Relaxed point defects in NbNaSSe (P-6m2)

Each is one defect in a periodic cell, named by the atoms that it adds and removes. Nearby atoms may have rearranged, and its site needn't be the most stable one. Unless it was free, the lattice is the bulk crystal's, which may come from another functional.

One interstitial Nb atom (Na18Nb19S18Se18, charge -3), loosely relaxed in r2SCAN:
73
Lattice="10.4761 0 0 5.238 9.0725 0 0 0 14.4383" pbc="T T T"
Nb 8.498 1.293 0.008
Nb 6.984 3.996 0.009
Nb 10.474 4.104 0.001
Nb 5.387 6.781 0.001
Nb 12.372 7.03 0.016
Nb 5.444 0.721 0.068
S 12.286 5.022 1.535
S 14.172 8.126 1.497
S 10.3 2.115 1.627
S 5.259 4.938 1.598
S 8.754 5.027 1.573
S 7.144 7.993 1.556
S 6.873 2.074 1.685
S 10.663 7.894 1.652
S 3.465 2.233 1.883
Na 3.629 0.043 3.374
Na 7.113 0 3.396
Na 0.138 0.054 3.429
Na 3.513 6.086 3.367
Na 7.005 6.053 3.434
Na 8.652 3.057 3.491
Na 12.089 3.079 3.492
Na 10.499 5.979 3.471
Na 5.245 3.074 3.589
Se 1.78 1.038 5.545
Se 8.755 1.03 5.543
Se 5.248 7.094 5.535
Se 8.744 7.106 5.529
Se 12.243 7.089 5.536
Se 5.269 1.026 5.555
Se 3.482 4.084 5.552
Se 6.99 4.078 5.561
Se 10.463 4.063 5.562
Nb 7.001 2.038 7.217
Nb 10.487 2.026 7.216
Nb 3.5 2.051 7.215
Nb 5.223 5.082 7.217
Nb 8.717 5.108 7.213
Nb 12.213 5.081 7.216
Nb 6.995 8.095 7.216
Nb 10.483 8.078 7.217
Nb 13.973 8.091 7.22
Se 1.777 1.043 8.885
Se 5.267 1.029 8.878
Se 8.753 1.036 8.894
Se 3.48 4.086 8.879
Se 6.989 4.081 8.87
Se 10.445 4.078 8.864
Se 5.247 7.097 8.906
Se 8.737 7.108 8.904
Se 12.236 7.089 8.899
Na 5.236 3.067 10.858
Na 12.011 3.122 10.905
Na 7.12 0.001 11.045
Na 0.152 0.063 11.015
Na 8.606 3.046 10.97
Na 6.997 6.038 10.995
Na 10.486 6.023 10.994
Na 3.639 0.052 11.058
Na 3.514 6.077 11.071
S 3.364 2.279 12.463
S 6.824 2.048 12.805
S 10.279 2.122 12.818
S 5.259 4.936 12.844
S 10.689 7.951 12.843
S 8.756 5.024 12.871
S 12.277 5.048 12.904
S 7.157 7.981 12.856
S 14.177 8.137 12.955
Nb 0.487 0.359 14.434
Nb 2.956 0.88 14.382
Nb 3.518 3.924 14.431
Nb 8.924 6.976 14.434

One interstitial Nb atom (Na18Nb19S18Se18, charge +2, atomic moments summing to 0.9 μB), loosely relaxed in r2SCAN:
73
Lattice="10.4761 0 0 5.238 9.0725 0 0 0 14.4383" pbc="T T T"
Nb 1.77 1.007 0.001
Nb 3.526 4.035 0.003
Nb 7.008 4.035 0.004
Nb 10.498 4.032 0.004
S 3.529 2.017 1.518
S 6.997 2.021 1.536
S 10.483 2.009 1.527
S 8.746 5.043 1.534
S 12.257 5.08 1.512
S 7.009 8.048 1.523
S 10.524 8.088 1.493
S 13.995 8.057 1.536
S 5.26 5.038 1.551
Na 12.244 3.146 3.24
Na 10.497 6.175 3.271
Na 8.824 9.029 3.287
Na 7.002 0.006 3.373
Na 8.737 3.019 3.399
Na 3.522 6.043 3.449
Na 7.011 6.043 3.423
Na 5.288 9.065 3.376
Na 5.212 3.007 3.454
Se 1.961 1.181 5.06
Se 10.514 4.31 5.227
Se 8.686 0.946 5.519
Se 8.728 7.097 5.54
Se 5.261 0.963 5.601
Se 3.455 4.023 5.646
Se 6.943 4.047 5.604
Se 5.287 7.044 5.649
Se 12.217 7.07 5.553
Nb 0.523 0.692 6.999
Nb 9.913 2.807 7.04
Nb 3.401 1.874 7.192
Nb 12.106 5.057 7.222
Nb 6.944 2.006 7.252
Nb 5.186 4.979 7.294
Nb 8.669 5.166 7.309
Nb 13.908 7.923 7.275
Nb 10.459 7.997 7.26
Nb 7.147 7.673 7.464
Se 8.843 0.981 8.788
Se 3.38 3.923 8.836
Se 5.24 0.972 8.881
Se 6.942 3.997 8.961
Se 5.169 6.908 9.027
Se 12.211 7.024 8.951
Se 1.898 0.829 9.078
Se 10.48 4.126 9.064
Se 8.902 6.992 9.125
Na 7.026 0.011 11.002
Na 5.215 3.018 11.028
Na 8.742 3.006 11.041
Na 1.748 2.976 11.058
Na 3.476 5.98 11.071
Na 7.004 6.033 11.071
Na 5.256 9.042 11.05
Na 8.814 9.049 11.13
Na 10.548 6.039 11.172
S 3.507 2.023 12.902
S 7.008 2.022 12.891
S 10.491 2.009 12.908
S 5.261 5.031 12.909
S 8.748 5.029 12.911
S 12.254 5.017 12.913
S 7.005 8.059 12.906
S 10.523 8.076 12.902
S 13.998 8.064 12.89
Nb 5.269 1.028 14.421
Nb 8.75 1.008 14.435
Nb 5.265 7.054 14.436
Nb 8.761 7.058 14.428
Nb 12.267 7.067 14.419

One interstitial Nb atom (Na18Nb19S18Se18, charge -2, atomic moments summing to 0.8 μB), relaxed in r2SCAN:
73
Lattice="10.4761 0 0 5.238 9.0725 0 0 0 14.4383" pbc="T T T"
Nb 0.549 0.405 0.001
Nb 8.513 1.282 0.034
Nb 6.981 3.997 0.032
Nb 10.487 4.095 0.014
Nb 5.369 6.804 0.012
Nb 8.855 6.969 0.012
Nb 12.341 7.034 0.042
Nb 5.455 0.909 0.228
S 12.296 5.004 1.537
S 14.133 8.119 1.508
S 10.331 2.126 1.646
S 5.25 4.938 1.601
S 8.765 5.026 1.584
S 7.084 7.941 1.577
S 3.649 2.096 1.69
S 10.635 7.928 1.659
S 6.989 2.129 1.755
Na 0.095 0.036 3.431
Na 7.094 0.006 3.424
Na 1.757 3.009 3.396
Na 6.998 6.017 3.447
Na 13.995 6.097 3.386
Na 8.814 9.059 3.392
Na 8.731 3.078 3.547
Na 10.527 5.981 3.466
Na 5.252 3.061 3.573
Se 1.776 1.039 5.544
Se 5.265 1.022 5.546
Se 3.489 4.073 5.544
Se 5.251 7.09 5.54
Se 8.749 7.096 5.531
Se 12.249 7.086 5.543
Se 8.761 1.025 5.552
Se 6.992 4.066 5.556
Se 10.502 4.055 5.552
Nb 3.505 2.042 7.214
Nb 7.002 2.027 7.21
Nb 10.488 2.032 7.218
Nb 5.229 5.072 7.21
Nb 8.731 5.083 7.197
Nb 12.225 5.075 7.216
Nb 6.994 8.087 7.212
Nb 10.491 8.077 7.212
Nb 13.978 8.084 7.224
Se 1.775 1.035 8.88
Se 5.271 1.022 8.872
Se 8.754 1.033 8.895
Se 3.49 4.076 8.873
Se 7 4.07 8.852
Se 10.45 4.088 8.861
Se 5.253 7.086 8.895
Se 8.748 7.092 8.885
Se 12.239 7.085 8.901
Na 5.274 3.07 10.839
Na 11.948 3.128 10.899
Na 0.104 0.036 11.022
Na 3.601 0.066 11.011
Na 8.584 3.048 10.972
Na 7.008 6.011 10.953
Na 10.478 6.097 11.047
Na 7.081 0.001 11.063
Na 3.514 6.057 11.069
S 3.349 2.342 12.392
S 10.231 2.129 12.814
S 5.291 4.951 12.841
S 7.128 7.909 12.825
S 6.811 2.04 12.875
S 8.755 5.019 12.896
S 12.24 5.077 12.921
S 10.607 8.073 12.956
S 14.107 8.124 12.957
Nb 2.86 0.871 14.199
Nb 3.544 3.988 14.394

One interstitial Se atom (Na18Nb18S18Se19, charge +2), loosely relaxed in r2SCAN:
73
Lattice="10.4761 0 0 5.238 9.0725 0 0 0 14.4383" pbc="T T T"
S 3.529 2.046 1.425
S 12.269 5.14 1.444
S 10.58 8.071 1.445
S 7.001 2.031 1.503
S 10.464 2.03 1.487
S 5.248 5.059 1.502
S 8.762 5.071 1.541
S 6.976 8.057 1.483
S 13.996 8.09 1.485
Na 11.865 3.409 3.226
Na 8.857 8.477 3.233
Na 7.03 0.023 3.395
Na 0.079 0.054 3.365
Na 5.255 3.039 3.396
Na 8.675 3.023 3.443
Na 6.935 5.987 3.449
Na 3.529 6.099 3.392
Na 10.54 6.066 3.434
Se 2.929 1.647 4.244
Se 8.726 1.018 5.636
Se 6.984 4.028 5.63
Se 10.456 4.043 5.589
Se 5.242 7.044 5.63
Se 8.733 7.019 5.601
Se 12.231 7.058 5.576
Se 5.433 0.965 5.665
Se 3.552 4.205 5.651
Se 1.37 0.784 5.848
Nb 3.387 1.942 7.078
Nb 7.037 2.006 7.321
Nb 8.729 5.029 7.3
Nb 12.196 5.045 7.26
Nb 5.255 5.084 7.312
Nb 10.475 8.025 7.264
Nb 13.952 8.051 7.277
Nb 10.391 2.123 7.352
Nb 7.029 7.92 7.357
Se 5.181 1.024 8.845
Se 3.483 3.965 8.838
Se 1.765 1.013 8.919
Se 12.228 7.051 8.933
Se 8.733 0.982 8.983
Se 6.991 4.037 8.974
Se 10.496 4.094 8.998
Se 8.793 7.035 8.999
Se 5.214 7.059 8.987
Na 0.051 0.03 11.029
Na 3.502 0.022 11.005
Na 6.97 0.021 11.007
Na 1.77 3.026 11.004
Na 5.244 3.03 10.995
Na 8.754 3.045 11.029
Na 3.499 6.029 11.01
Na 7.008 6.061 11.031
Na 10.504 6.068 11.065
S 3.508 2.032 12.849
S 14.012 8.099 12.838
S 10.501 2.047 12.88
S 7.006 2.053 12.869
S 5.271 5.048 12.868
S 12.245 5.047 12.852
S 8.75 5.059 12.895
S 7.017 8.078 12.877
S 10.489 8.093 12.852
Nb 12.279 7.098 14.348
Nb 1.773 1.032 14.403
Nb 5.267 1.04 14.381
Nb 8.75 1.035 14.39
Nb 3.524 4.055 14.379
Nb 7.016 4.06 14.421
Nb 10.5 4.068 14.409
Nb 5.26 7.072 14.388
Nb 8.764 7.077 14.408

One interstitial Se atom (Na18Nb18S18Se19, charge -2), loosely relaxed in r2SCAN:
73
Lattice="10.4761 0 0 5.238 9.0725 0 0 0 14.4383" pbc="T T T"
S 3.494 2.021 1.184
S 6.974 1.961 1.457
S 10.489 1.973 1.47
S 8.72 5.027 1.55
S 12.253 5.029 1.47
S 5.2 5.051 1.461
S 6.981 8.099 1.492
S 10.481 8.1 1.484
S 13.968 8.054 1.538
Na 8.751 2.961 3.448
Na 5.818 3.333 3.382
Na 11.736 3.258 3.437
Na 6.963 6.117 3.448
Na 10.508 6.095 3.432
Na 0.041 0.018 3.488
Na 6.899 0.044 3.49
Se 3.565 2.206 3.459
Na 3.493 5.87 3.493
Na 8.722 8.704 3.493
Se 8.728 1.01 5.61
Se 5.236 7.048 5.609
Se 12.221 7.047 5.617
Se 1.724 0.991 5.714
Se 5.263 0.992 5.733
Se 7.017 4.053 5.669
Se 10.454 4.054 5.667
Se 8.736 7.032 5.658
Se 3.489 4.061 5.759
Nb 6.99 2.001 7.331
Nb 10.453 2.001 7.325
Nb 5.231 5.048 7.338
Nb 8.727 5.04 7.336
Nb 12.213 5.052 7.346
Nb 6.96 8.044 7.323
Nb 10.489 8.047 7.334
Nb 13.959 8.054 7.292
Nb 3.484 1.996 7.362
Se 1.722 0.989 8.997
Se 5.261 0.998 9.003
Se 8.732 0.989 8.979
Se 3.497 4.043 9.009
Se 6.994 4.032 8.988
Se 10.469 4.029 8.987
Se 5.224 7.066 8.984
Se 8.73 7.055 8.983
Se 12.24 7.066 8.992
Na 5.27 3.038 10.983
Na 8.729 3.027 10.992
Na 12.186 3.038 10.958
Na 3.491 6.032 11.02
Na 6.994 6.041 10.988
Na 10.461 6.039 10.991
Na 8.733 9.035 10.96
Na 5.24 9.071 11.028
Na 12.22 9.072 11.028
S 3.47 2.007 12.636
S 7.014 2.022 12.836
S 10.448 2.029 12.838
S 12.184 5.049 12.83
S 5.265 5.062 12.836
S 6.993 8.028 12.839
S 10.469 8.024 12.835
S 8.724 5.035 12.891
S 13.969 8.051 12.857
Nb 1.788 1.024 14.286
Nb 5.169 1.036 14.277
Nb 3.484 3.97 14.274
Nb 8.744 0.955 14.387
Nb 6.983 4.03 14.401
Nb 10.475 4.033 14.404
Nb 5.228 7.09 14.395
Nb 8.732 7.052 14.409
Nb 12.243 7.061 14.396

One interstitial Se atom (Na18Nb18S18Se19, charge -1, atomic moments summing to 0.8 μB), loosely relaxed in r2SCAN:
73
Lattice="10.4761 0 0 5.238 9.0725 0 0 0 14.4383" pbc="T T T"
S 3.497 2.022 1.171
S 6.98 1.965 1.464
S 10.482 1.973 1.479
S 12.243 5.031 1.475
S 5.21 5.05 1.464
S 13.966 8.047 1.526
S 6.982 8.088 1.498
S 10.476 8.088 1.493
S 8.723 5.023 1.551
Se 3.556 2.251 3.372
Na 5.84 3.335 3.406
Na 0.031 0.003 3.495
Na 6.918 0.028 3.497
Na 8.75 2.957 3.48
Na 11.707 3.258 3.462
Na 3.493 5.881 3.501
Na 6.974 6.119 3.478
Na 10.499 6.098 3.465
Na 8.719 8.734 3.526
Se 8.73 1.007 5.607
Se 5.238 7.045 5.608
Se 12.222 7.046 5.612
Se 1.718 0.99 5.691
Se 5.27 0.988 5.705
Se 3.492 4.062 5.739
Se 7.023 4.057 5.675
Se 10.443 4.058 5.673
Se 8.734 7.031 5.658
Nb 3.483 1.995 7.335
Nb 6.99 2.001 7.32
Nb 10.453 2 7.316
Nb 5.236 5.045 7.332
Nb 8.727 5.043 7.342
Nb 12.212 5.047 7.334
Nb 6.96 8.047 7.314
Nb 10.486 8.048 7.321
Nb 13.959 8.052 7.285
Se 1.73 0.996 8.982
Se 5.254 1 8.986
Se 8.732 0.988 8.97
Se 3.495 4.035 8.992
Se 6.987 4.027 8.986
Se 10.475 4.025 8.984
Se 5.225 7.064 8.975
Se 8.73 7.067 8.979
Se 12.238 7.065 8.978
Na 5.255 3.03 10.979
Na 8.73 3.026 10.978
Na 12.2 3.031 10.965
Na 3.49 6.032 11.005
Na 6.996 6.041 10.971
Na 10.46 6.039 10.97
Na 5.238 9.067 11.01
Na 8.731 9.053 10.966
Na 12.219 9.069 11.009
S 3.477 2.009 12.713
S 7.015 2.024 12.842
S 10.447 2.026 12.844
S 5.274 5.063 12.84
S 12.176 5.055 12.838
S 6.992 8.023 12.846
S 10.468 8.017 12.843
S 8.726 5.034 12.894
S 13.965 8.048 12.869
Nb 1.742 0.994 14.307
Nb 5.227 0.999 14.297
Nb 3.487 4.04 14.286
Nb 8.743 0.975 14.391
Nb 6.987 4.03 14.406
Nb 10.473 4.029 14.409
Nb 8.731 7.048 14.415
Nb 5.242 7.075 14.398
Nb 12.226 7.056 14.401

One interstitial S atom (Na18Nb18S19Se18, charge +2), loosely relaxed in r2SCAN:
73
Lattice="10.4761 0 0 5.238 9.0725 0 0 0 14.4383" pbc="T T T"
S 3.514 2.025 1.456
S 6.992 2.02 1.513
S 10.464 2.017 1.498
S 5.246 5.043 1.513
S 8.751 5.053 1.53
S 12.25 5.113 1.461
S 6.977 8.049 1.496
S 10.557 8.052 1.458
S 13.98 8.07 1.488
Na 12.04 3.27 3.205
Na 8.845 8.753 3.198
Na 0.007 0.005 3.332
Na 7.023 0.007 3.387
Na 5.199 3.001 3.409
Na 8.698 3.034 3.432
Na 6.973 6.009 3.435
Na 3.516 6.083 3.386
Na 10.506 6.061 3.422
S 2.93 1.663 4.562
Se 8.717 1.038 5.624
Se 6.996 4.044 5.624
Se 10.486 4.051 5.563
Se 5.249 7.04 5.617
Se 8.745 7.063 5.567
Se 12.244 7.072 5.567
Se 5.455 0.991 5.664
Se 3.576 4.223 5.655
Se 1.304 0.762 5.785
Nb 3.382 1.945 7.075
Nb 12.207 5.056 7.245
Nb 10.483 8.04 7.247
Nb 7.05 2.026 7.317
Nb 10.391 2.136 7.332
Nb 5.273 5.098 7.31
Nb 8.753 5.056 7.273
Nb 7.035 7.933 7.335
Nb 13.969 8.067 7.267
Se 5.19 1.036 8.835
Se 3.491 3.977 8.83
Se 1.762 1.021 8.9
Se 12.237 7.064 8.918
Se 8.745 0.994 8.977
Se 7.015 4.058 8.965
Se 10.503 4.107 8.981
Se 5.226 7.076 8.979
Se 8.801 7.052 8.98
Na 0.047 0.026 11.036
Na 3.496 0.022 11.006
Na 6.971 0.014 11.008
Na 1.766 3.018 11.003
Na 5.249 3.03 10.996
Na 8.752 3.04 11.032
Na 3.497 6.028 11.01
Na 7.006 6.06 11.034
Na 10.503 6.066 11.064
S 14.002 8.084 12.846
S 3.503 2.021 12.857
S 6.998 2.034 12.873
S 10.492 2.032 12.881
S 5.26 5.038 12.873
S 8.742 5.046 12.892
S 12.24 5.032 12.857
S 7.008 8.067 12.88
S 10.481 8.082 12.857
Nb 1.765 1.018 14.407
Nb 5.258 1.025 14.391
Nb 8.742 1.02 14.398
Nb 3.515 4.04 14.392
Nb 7.005 4.044 14.422
Nb 10.492 4.051 14.411
Nb 5.253 7.059 14.397
Nb 8.755 7.063 14.41
Nb 12.264 7.08 14.358

One interstitial S atom (Na18Nb18S19Se18, charge -2), loosely relaxed in r2SCAN:
73
Lattice="10.4761 0 0 5.238 9.0725 0 0 0 14.4383" pbc="T T T"
S 3.498 2.027 1.257
S 6.977 1.958 1.471
S 10.486 1.973 1.486
S 5.208 5.046 1.472
S 8.718 5.021 1.55
S 12.244 5.021 1.485
S 13.968 8.046 1.543
S 6.986 8.093 1.508
S 10.473 8.093 1.501
S 3.585 2.268 3.4
Na 5.793 3.3 3.397
Na 10.495 6.092 3.437
Na 6.914 0.024 3.484
Na 8.757 2.973 3.456
Na 11.792 3.194 3.461
Na 3.493 5.845 3.487
Na 6.98 6.121 3.454
Na 8.72 8.835 3.512
Na 5.261 9.069 3.481
Se 8.726 1.01 5.599
Se 5.232 7.046 5.599
Se 8.736 7.042 5.638
Se 12.222 7.046 5.608
Se 1.729 0.998 5.679
Se 5.257 0.996 5.698
Se 3.489 4.051 5.73
Se 7.016 4.058 5.659
Se 10.455 4.057 5.652
Nb 3.484 1.999 7.333
Nb 6.987 2.005 7.314
Nb 10.453 2.002 7.306
Nb 5.229 5.046 7.324
Nb 8.729 5.047 7.323
Nb 12.215 5.048 7.332
Nb 6.96 8.049 7.303
Nb 10.485 8.055 7.315
Nb 13.956 8.054 7.282
Se 1.724 0.994 8.978
Se 5.256 1.002 8.985
Se 8.731 0.994 8.965
Se 3.497 4.037 8.994
Se 6.993 4.034 8.976
Se 10.467 4.029 8.975
Se 5.226 7.067 8.97
Se 8.729 7.061 8.969
Se 12.235 7.067 8.978
Na 5.267 3.035 10.985
Na 8.727 3.022 11.001
Na 12.187 3.036 10.962
Na 3.489 6.026 11.019
Na 6.99 6.046 10.995
Na 10.462 6.041 10.996
Na 8.731 9.042 10.964
Na 5.241 9.071 11.027
Na 12.216 9.07 11.026
S 3.471 2.008 12.663
S 12.188 5.043 12.844
S 5.259 5.055 12.848
S 7.002 2.011 12.851
S 10.458 2.019 12.853
S 8.722 5.031 12.894
S 6.993 8.038 12.854
S 10.467 8.031 12.85
S 13.967 8.045 12.864
Nb 1.807 1.033 14.319
Nb 5.152 1.04 14.31
Nb 3.484 3.956 14.304
Nb 8.744 0.949 14.398
Nb 6.982 4.023 14.408
Nb 10.473 4.028 14.412
Nb 8.731 7.049 14.418
Nb 5.228 7.085 14.407
Nb 12.241 7.058 14.409

One interstitial S atom (Na18Nb18S19Se18, charge +1, atomic moments summing to 0.8 μB), loosely relaxed in r2SCAN:
73
Lattice="10.4761 0 0 5.238 9.0725 0 0 0 14.4383" pbc="T T T"
S 3.513 2.026 1.448
S 6.989 2.021 1.516
S 10.463 2.018 1.496
S 5.245 5.04 1.515
S 8.753 5.052 1.535
S 12.253 5.117 1.458
S 6.978 8.049 1.494
S 10.559 8.052 1.459
S 13.98 8.07 1.487
Na 11.998 3.299 3.217
Na 8.85 8.725 3.216
Na 0.019 0.011 3.342
Na 7.022 0.009 3.409
Na 5.177 2.989 3.442
Na 3.519 6.079 3.408
Na 8.69 3.029 3.46
Na 6.967 6.007 3.461
Na 10.508 6.064 3.455
S 2.885 1.656 4.486
Se 8.707 1.036 5.626
Se 6.997 4.043 5.625
Se 10.487 4.047 5.577
Se 5.247 7.027 5.621
Se 8.746 7.064 5.579
Se 12.255 7.077 5.57
Se 1.283 0.745 5.746
Se 5.441 0.992 5.656
Se 3.573 4.214 5.653
Nb 3.435 1.979 7.074
Nb 7.039 2.028 7.318
Nb 10.394 2.108 7.336
Nb 5.272 5.081 7.314
Nb 8.756 5.057 7.277
Nb 12.214 5.069 7.252
Nb 7.016 7.946 7.334
Nb 10.5 8.042 7.252
Nb 13.974 8.067 7.275
Se 1.782 1.03 8.884
Se 5.193 1.032 8.854
Se 3.488 3.981 8.852
Se 12.244 7.068 8.934
Se 8.739 0.996 8.99
Se 7.022 4.058 8.973
Se 10.508 4.103 8.979
Se 5.228 7.069 8.99
Se 8.805 7.055 8.977
Na 0.051 0.028 11.004
Na 3.497 0.024 10.987
Na 6.973 0.019 10.998
Na 1.768 3.016 10.987
Na 5.25 3.03 10.975
Na 8.757 3.042 11.013
Na 3.502 6.028 10.999
Na 7.012 6.063 11.013
Na 10.506 6.067 11.047
S 14.006 8.086 12.844
S 3.504 2.022 12.852
S 6.998 2.039 12.872
S 10.492 2.032 12.875
S 5.265 5.038 12.871
S 8.743 5.047 12.891
S 12.241 5.034 12.855
S 7.006 8.068 12.875
S 10.482 8.083 12.854
Nb 1.765 1.018 14.402
Nb 5.258 1.026 14.389
Nb 8.741 1.021 14.398
Nb 3.517 4.04 14.389
Nb 7.006 4.045 14.424
Nb 10.493 4.051 14.41
Nb 5.254 7.058 14.397
Nb 8.755 7.062 14.409
Nb 12.264 7.081 14.355

One interstitial S atom (Na18Nb18S19Se18, charge -1, atomic moments summing to 0.8 μB), loosely relaxed in r2SCAN:
73
Lattice="10.4761 0 0 5.238 9.0725 0 0 0 14.4383" pbc="T T T"
S 3.496 2.031 1.223
S 6.98 1.972 1.485
S 10.484 1.981 1.499
S 5.217 5.041 1.485
S 8.724 5.024 1.549
S 12.238 5.024 1.492
S 13.969 8.044 1.538
S 6.992 8.084 1.519
S 10.474 8.083 1.511
S 3.529 2.241 3.254
Na 6.942 0.008 3.491
Na 8.742 2.979 3.479
Na 11.759 3.2 3.517
Na 5.752 3.263 3.464
Na 3.489 5.885 3.491
Na 6.982 6.107 3.478
Na 10.487 6.091 3.467
Na 5.256 9.064 3.492
Na 8.725 8.818 3.568
Se 8.731 1.013 5.595
Se 5.238 7.047 5.596
Se 8.734 7.031 5.643
Se 12.224 7.047 5.599
Se 1.725 0.998 5.658
Se 5.263 0.999 5.665
Se 3.493 4.048 5.694
Se 7.024 4.062 5.663
Se 10.439 4.065 5.662
Nb 3.485 2.001 7.305
Nb 6.987 2.003 7.301
Nb 10.456 2.004 7.298
Nb 5.23 5.043 7.31
Nb 8.725 5.048 7.333
Nb 12.216 5.043 7.311
Nb 6.964 8.053 7.295
Nb 10.485 8.055 7.299
Nb 13.96 8.055 7.271
Se 1.735 1.001 8.963
Se 5.251 1.004 8.966
Se 8.733 0.994 8.956
Se 3.495 4.032 8.973
Se 6.983 4.028 8.974
Se 10.479 4.028 8.972
Se 5.227 7.064 8.958
Se 8.731 7.076 8.967
Se 12.237 7.065 8.96
Na 5.251 3.026 10.986
Na 8.729 3.025 10.984
Na 12.205 3.028 10.972
Na 3.491 6.034 11.002
Na 6.997 6.044 10.973
Na 10.462 6.044 10.972
Na 5.24 9.066 11.007
Na 8.733 9.064 10.974
Na 12.222 9.068 11.007
S 3.476 2.011 12.746
S 7.01 2.016 12.858
S 10.452 2.021 12.857
S 8.727 5.034 12.898
S 5.272 5.063 12.853
S 12.181 5.055 12.85
S 6.995 8.028 12.86
S 10.472 8.023 12.859
S 13.969 8.046 12.884
Nb 1.745 0.994 14.336
Nb 5.218 1.002 14.328
Nb 3.486 4.041 14.312
Nb 8.748 0.976 14.409
Nb 6.986 4.028 14.415
Nb 10.475 4.028 14.417
Nb 8.733 7.05 14.424
Nb 5.252 7.074 14.416
Nb 12.23 7.053 14.417

Na in place of one Nb atom (Na19Nb17S18Se18, charge -2, atomic moments summing to 1.5 μB), relaxed in r2SCAN:
72
Lattice="10.4761 0 0 5.238 9.0725 0 0 0 14.4383" pbc="T T T"
S 12.223 5.044 1.526
S 10.475 8.066 1.523
S 13.993 8.079 1.517
S 6.973 2.043 1.57
S 3.612 2.083 1.573
S 10.337 2.097 1.59
S 5.255 5.015 1.567
S 8.718 5.03 1.563
S 6.985 7.899 1.592
Na 0.048 0.027 3.342
Na 3.456 0.022 3.336
Na 1.747 2.983 3.334
Na 10.476 6.049 3.408
Na 3.495 6.055 3.403
Na 12.228 9.071 3.403
Na 5.244 3.028 3.471
Na 8.707 3.037 3.478
Na 6.984 6.018 3.479
Se 1.75 1.012 5.543
Se 5.237 1.002 5.542
Se 8.737 1.003 5.542
Se 3.486 4.037 5.542
Se 10.488 4.037 5.543
Se 5.236 7.067 5.542
Se 8.738 7.067 5.543
Se 12.226 7.06 5.538
Se 6.984 4.034 5.558
Nb 3.485 2.011 7.216
Nb 6.979 2 7.216
Nb 10.471 2.011 7.216
Nb 5.222 5.043 7.217
Nb 8.734 5.042 7.216
Nb 12.217 5.039 7.217
Nb 6.978 8.062 7.217
Nb 10.474 8.06 7.216
Nb 13.962 8.06 7.217
Se 1.75 1.012 8.891
Se 5.238 1.002 8.891
Se 8.737 1.002 8.892
Se 3.486 4.037 8.891
Se 6.985 4.033 8.875
Se 10.488 4.036 8.89
Se 5.236 7.067 8.892
Se 8.739 7.067 8.89
Se 12.226 7.06 8.895
Na 6.989 0 11.03
Na 5.245 3.028 10.961
Na 8.707 3.038 10.956
Na 6.984 6.019 10.957
Na 10.476 6.05 11.024
Na 3.496 6.055 11.03
Na 0.048 0.028 11.094
Na 3.456 0.022 11.097
Na 1.746 2.984 11.098
S 10.337 2.098 12.844
S 6.986 7.9 12.842
S 6.973 2.045 12.863
S 3.611 2.085 12.86
S 5.254 5.015 12.867
S 8.718 5.03 12.87
S 12.223 5.044 12.907
S 10.474 8.066 12.91
S 13.993 8.079 12.916
Na 1.738 1.003 14.437
Nb 5.312 1.048 14.436
Nb 8.651 1.089 14.435
Nb 6.99 4.034 14.436
Nb 3.553 4.079 14.436
Nb 10.419 4.091 14.436
Nb 5.268 6.949 14.436
Nb 8.744 6.971 14.436
Nb 12.233 7.065 14.436

Na in place of one Nb atom (Na19Nb17S18Se18, charge -4), relaxed in r2SCAN:
72
Lattice="10.4761 0 0 5.238 9.0725 0 0 0 14.4383" pbc="T T T"
Na 1.748 1.01 0
Nb 5.323 1.032 -0.001
Nb 8.74 6.997 0
S 8.718 5.033 1.548
S 12.218 5.044 1.531
S 10.478 8.058 1.535
S 13.971 8.065 1.536
S 6.98 2.031 1.576
S 3.608 2.081 1.596
S 10.359 2.087 1.593
S 5.249 5.029 1.566
S 6.987 7.926 1.591
Na 0.044 0.026 3.289
Na 3.453 0.028 3.289
Na 1.749 2.975 3.286
Na 6.986 0.003 3.359
Na 5.263 3.04 3.426
Na 8.704 3.041 3.424
Na 3.497 6.047 3.358
Na 6.984 6.016 3.423
Na 10.471 6.045 3.361
Se 1.749 1.012 5.54
Se 5.238 1.005 5.537
Se 8.737 1.005 5.538
Se 3.487 4.036 5.54
Se 10.49 4.037 5.54
Se 5.236 7.065 5.539
Se 8.739 7.068 5.542
Se 12.225 7.061 5.534
Se 6.987 4.036 5.553
Nb 3.484 2.01 7.216
Nb 6.978 2.007 7.216
Nb 10.471 2.011 7.216
Nb 5.228 5.039 7.216
Nb 8.731 5.04 7.216
Nb 12.219 5.043 7.215
Nb 6.977 8.062 7.216
Nb 10.475 8.061 7.217
Nb 13.96 8.06 7.216
Se 1.749 1.011 8.893
Se 5.239 1.006 8.894
Se 8.735 1.006 8.894
Se 3.487 4.036 8.895
Se 6.988 4.036 8.881
Se 10.489 4.037 8.891
Se 5.237 7.067 8.895
Se 8.738 7.068 8.893
Se 12.225 7.061 8.899
Na 5.263 3.038 11.009
Na 8.703 3.04 11.012
Na 6.985 6.018 11.012
Na 0.044 0.026 11.144
Na 3.454 0.028 11.145
Na 6.986 0.004 11.074
Na 1.749 2.976 11.145
Na 3.496 6.048 11.074
Na 10.47 6.046 11.072
S 3.605 2.082 12.839
S 10.36 2.086 12.842
S 6.987 7.929 12.842
S 6.981 2.03 12.861
S 5.25 5.028 12.865
S 8.719 5.032 12.886
S 12.218 5.045 12.898
S 10.477 8.058 12.901
S 13.971 8.065 12.897
Nb 8.657 1.044 14.435
Nb 6.982 4.028 14.436
Nb 3.552 4.092 14.434
Nb 10.429 4.074 14.433
Nb 5.235 6.981 14.437
Nb 12.228 7.06 14.436
